Relaxed structures from a DFT study of the etch step (*O)3Si(OCH3) + HF(g) + H2O(g) → (*O)3SiF + CH3OH(g) + H2O(g) (HF replacing OCH3, with H2O as the proton's relay) on α-cristobalite SiO2(101) with 4.9 single silanols per nm²

They can include metastable forms, forms that only their symmetry keeps from distorting, and reference structures, such as a clean host or a free molecule. Many lattices were held, and may come from another functional. Learned potentials proposed many of the starting structures, and made any amorphous part.

A slab (1 F, 15 H, 63 O and 32 Si atoms), relaxed in r2SCAN+rVV10 with the first 40 atoms held:
111
Lattice="12.8567 0 0 -2.0524 12.6918 0 0 0 25" pbc="T T F"
H 7.08 2.814 6
H 3.353 5.987 6
H -0.375 9.16 6
H 8.755 12.333 6
H 1.73 0.184 6.474
H 10.859 3.357 6.474
H 7.132 6.53 6.474
H 3.405 9.703 6.474
O 5.86 1.102 7.332
O 2.133 4.275 7.332
O 11.262 7.448 7.332
O 7.535 10.621 7.332
Si 6.589 2.542 7.355
Si 2.862 5.715 7.355
Si -0.866 8.888 7.355
Si 8.264 12.061 7.355
Si 2.254 0.295 7.843
O 9.267 0.518 7.774
Si 11.383 3.467 7.843
O 5.539 3.691 7.774
Si 7.656 6.64 7.843
O 1.812 6.864 7.774
Si 3.929 9.813 7.843
O 10.941 10.037 7.774
O 0 2.816 7.898
O 9.129 5.989 7.898
O 5.402 9.162 7.898
O 1.675 12.335 7.898
Si 5.232 0.017 8.345
O 2.383 1.84 8.29
Si 1.505 3.19 8.345
O 11.512 5.013 8.29
Si 10.634 6.363 8.345
O 7.785 8.186 8.29
Si 6.907 9.536 8.345
O 4.058 11.358 8.29
O 7.806 2.577 8.414
O 4.078 5.75 8.414
O 0.351 8.923 8.414
O 9.481 12.096 8.414
Si 10.778 11.239 8.846
Si 9.109 1.721 8.85
O 10.409 2.677 8.864
Si 5.377 4.892 8.855
O 6.68 5.848 8.866
Si 1.647 8.065 8.852
O 2.954 9.019 8.868
O -0.771 12.189 8.867
O 5.267 0.626 9.841
O 1.552 3.843 9.816
O 10.653 7.01 9.822
O 6.925 10.151 9.839
O 8.943 1.14 10.349
O 1.418 7.503 10.349
O 10.549 10.663 10.335
O 5.18 4.312 10.351
O 0.149 2.124 11.2
O 9.209 5.349 11.241
Si 4.634 0.376 11.3
Si 0.893 3.561 11.255
Si 10.003 6.76 11.277
O 5.476 8.514 11.313
Si 6.306 9.904 11.307
O 1.821 11.639 11.308
O 3.602 1.568 11.638
O -0.154 4.736 11.602
O 8.997 7.967 11.64
O 5.3 11.126 11.661
Si 11.092 10.848 11.846
Si 9.465 1.377 11.866
Si 5.683 4.499 11.882
Si 1.933 7.642 11.877
O 3.409 7.013 12.015
O -0.303 10.173 11.977
O 10.93 0.747 12.104
O 7.158 3.878 12.078
O 9.573 2.942 12.23
O -1.595 12.407 12.238
Si 12.484 1.097 12.349
O 5.788 6.058 12.286
O 2.055 9.193 12.339
O 5.807 0.41 12.421
O 2.058 3.586 12.379
Si 8.691 4.293 12.363
O 11.185 6.75 12.379
Si 4.93 7.42 12.384
O 7.469 9.913 12.424
Si 1.212 10.573 12.361
Si 5.114 12.3 12.749
O 8.417 0.609 12.833
Si 3.368 2.72 12.757
O 4.651 3.696 12.838
Si -0.378 5.859 12.751
O 0.91 6.838 12.839
Si 8.814 9.086 12.806
O 10.068 10.106 12.843
O -0.144 1.794 13.805
O 8.826 4.943 13.842
O 1.334 11.307 13.814
O 5.118 7.966 13.899
H 0.766 1.772 14.14
H 4.911 8.881 14.111
O 2.993 2.025 14.183
O -0.725 5.138 14.166
H 9.718 5.07 14.191
F 4.944 11.623 14.169
H -0.43 4.226 14.285
O 8.718 8.435 14.278
H 3.451 1.206 14.406
H 8.104 7.706 14.413
H 1.115 10.789 14.593

A slab (1 F, 15 H, 63 O and 32 Si atoms), relaxed in r2SCAN+rVV10 with the first 40 atoms held:
111
Lattice="12.8567 0 0 -2.0524 12.6918 0 0 0 25" pbc="T T F"
H 7.08 2.814 6
H 3.353 5.987 6
H -0.375 9.16 6
H 8.755 12.333 6
H 1.73 0.184 6.474
H 10.859 3.357 6.474
H 7.132 6.53 6.474
H 3.405 9.703 6.474
O 5.86 1.102 7.332
O 2.133 4.275 7.332
O 11.262 7.448 7.332
O 7.535 10.621 7.332
Si 6.589 2.542 7.355
Si 2.862 5.715 7.355
Si -0.866 8.888 7.355
Si 8.264 12.061 7.355
Si 2.254 0.294 7.843
O 9.266 0.518 7.774
Si 11.383 3.467 7.843
O 5.539 3.691 7.774
Si 7.656 6.64 7.843
O 1.812 6.864 7.774
Si 3.929 9.813 7.843
O 10.942 10.037 7.774
O 0 2.816 7.898
O 9.129 5.989 7.898
O 5.402 9.162 7.898
O 1.675 12.335 7.898
Si 5.232 0.017 8.345
O 2.383 1.84 8.29
Si 1.505 3.19 8.345
O 11.512 5.013 8.29
Si 10.634 6.363 8.345
O 7.785 8.186 8.29
Si 6.907 9.536 8.345
O 4.058 11.358 8.29
O 7.806 2.577 8.414
O 4.078 5.75 8.414
O 0.351 8.923 8.414
O 9.48 12.096 8.414
Si 9.109 1.722 8.849
O 10.41 2.678 8.865
Si 5.379 4.892 8.854
O 6.68 5.849 8.865
Si 1.65 8.066 8.854
O 2.954 9.021 8.868
Si 10.777 11.238 8.851
O -0.772 12.189 8.868
O 5.26 0.632 9.838
O 1.538 3.837 9.821
O 10.671 7.018 9.816
O 6.902 10.166 9.834
O 5.194 4.3 10.347
O 10.543 10.664 10.341
O 8.941 1.151 10.351
O 1.441 7.499 10.354
O 0.131 2.134 11.229
O 9.186 5.359 11.198
Si 9.987 6.766 11.249
Si 4.602 0.4 11.289
Si 0.878 3.572 11.263
O 5.468 8.532 11.313
Si 6.27 9.937 11.301
O 1.753 11.682 11.291
O 3.589 1.615 11.611
O -0.166 4.757 11.601
O 8.976 7.975 11.586
O 5.273 11.162 11.659
Si 9.443 1.397 11.872
Si 5.678 4.522 11.879
Si 1.926 7.672 11.89
Si 11.062 10.842 11.864
O -0.326 10.194 12.013
O 10.902 0.766 12.134
O 7.154 3.912 12.125
O 3.397 7.05 12.092
O 9.564 2.966 12.229
O 5.79 6.089 12.237
Si 8.695 4.322 12.35
O 2.036 9.23 12.317
O -1.645 12.402 12.262
O 5.764 0.429 12.418
Si 12.458 1.105 12.374
O 2.04 3.612 12.389
O 11.144 6.759 12.381
Si 4.93 7.448 12.402
O 7.453 9.961 12.401
Si 1.194 10.605 12.365
Si 3.359 2.747 12.75
Si -0.4 5.886 12.741
O 8.376 0.651 12.828
O 4.635 3.735 12.836
O 0.877 6.874 12.834
Si 8.758 9.076 12.758
O 10.037 10.066 12.845
Si 5.078 12.33 12.753
O -0.159 1.793 13.832
O 8.921 5.023 13.805
O 1.347 11.328 13.819
O 5.044 8.041 13.902
H 9.826 4.978 14.15
H 0.752 1.761 14.161
O 2.998 2.033 14.17
O -0.768 5.171 14.159
H 5.922 8.242 14.247
O 8.437 8.337 14.167
F 4.917 11.692 14.186
H -0.381 4.306 14.337
H 8.695 7.411 14.255
H 3.443 1.202 14.373
H 1.554 10.769 14.572

A slab (1 F, 15 H, 63 O and 32 Si atoms), relaxed in r2SCAN+rVV10 with the first 40 atoms held:
111
Lattice="12.8567 0 0 -2.0524 12.6918 0 0 0 25" pbc="T T F"
H 7.08 2.814 6
H 3.353 5.987 6
H -0.375 9.16 6
H 8.755 12.333 6
H 1.73 0.184 6.474
H 10.859 3.357 6.474
H 7.132 6.53 6.474
H 3.405 9.703 6.474
O 5.86 1.102 7.332
O 2.133 4.275 7.332
O 11.262 7.448 7.332
O 7.535 10.621 7.332
Si 6.589 2.542 7.355
Si 2.862 5.715 7.355
Si -0.866 8.888 7.355
Si 8.264 12.061 7.355
Si 2.254 0.295 7.843
O 9.267 0.518 7.774
Si 11.383 3.467 7.843
O 5.539 3.691 7.774
Si 7.656 6.64 7.843
O 1.812 6.864 7.774
Si 3.929 9.813 7.843
O 10.941 10.037 7.774
O 0 2.816 7.898
O 9.129 5.989 7.898
O 5.402 9.162 7.898
O 1.675 12.335 7.898
Si 5.232 0.017 8.345
O 2.383 1.84 8.29
Si 1.505 3.19 8.345
O 11.512 5.013 8.29
Si 10.634 6.363 8.345
O 7.785 8.186 8.29
Si 6.907 9.536 8.345
O 4.058 11.358 8.29
O 7.806 2.577 8.414
O 4.078 5.75 8.414
O 0.351 8.923 8.414
O 9.481 12.096 8.414
Si 9.107 1.722 8.846
O 10.41 2.676 8.866
Si 5.379 4.892 8.85
O 6.68 5.849 8.866
Si 1.649 8.065 8.859
O 2.954 9.02 8.866
Si 10.776 11.238 8.851
O -0.772 12.188 8.868
O 5.263 0.631 9.839
O 1.549 3.818 9.831
O 10.676 7.017 9.816
O 6.904 10.169 9.833
O 8.918 1.148 10.343
O 5.202 4.292 10.341
O 10.525 10.68 10.344
O 1.452 7.498 10.359
O 0.142 2.097 11.224
O 9.221 5.334 11.194
Si 4.619 0.378 11.293
Si 0.894 3.531 11.272
Si 10.009 6.749 11.253
O 5.486 8.527 11.313
Si 6.284 9.931 11.303
O 1.787 11.655 11.299
O 3.589 1.583 11.624
O -0.146 4.713 11.622
O 8.988 7.943 11.605
O 5.287 11.15 11.677
Si 9.445 1.375 11.856
Si 5.709 4.521 11.863
Si 1.939 7.668 11.9
Si 11.073 10.822 11.86
O -0.315 10.175 11.951
O 10.901 0.718 12.067
O 7.179 3.901 12.107
O 3.415 7.048 12.092
O 9.59 2.939 12.227
O 5.813 6.084 12.221
Si 8.724 4.299 12.343
O 2.034 9.219 12.337
O -1.634 12.378 12.302
O 5.781 0.423 12.421
Si 12.444 1.07 12.356
O 2.05 3.537 12.41
O 11.173 6.736 12.376
Si 4.949 7.443 12.402
O 7.477 9.953 12.393
Si 1.19 10.591 12.379
Si -0.376 5.86 12.747
O 8.39 0.642 12.831
Si 3.408 2.729 12.751
O 4.668 3.734 12.829
O 0.905 6.838 12.833
Si 8.772 9.06 12.763
O 10.06 10.036 12.845
Si 5.09 12.32 12.769
O -0.242 1.784 13.816
O 8.941 4.992 13.803
O 5.082 8.014 13.906
O 1.279 11.205 13.874
H 1.143 12.148 14.008
H 9.847 4.957 14.145
O 3.18 1.983 14.19
O -0.748 5.144 14.165
H 5.962 8.214 14.248
O 8.43 8.337 14.177
F 4.935 11.702 14.207
H 0.595 1.63 14.27
H -0.412 4.25 14.301
H 8.727 7.427 14.295
H 3.802 2.181 14.895
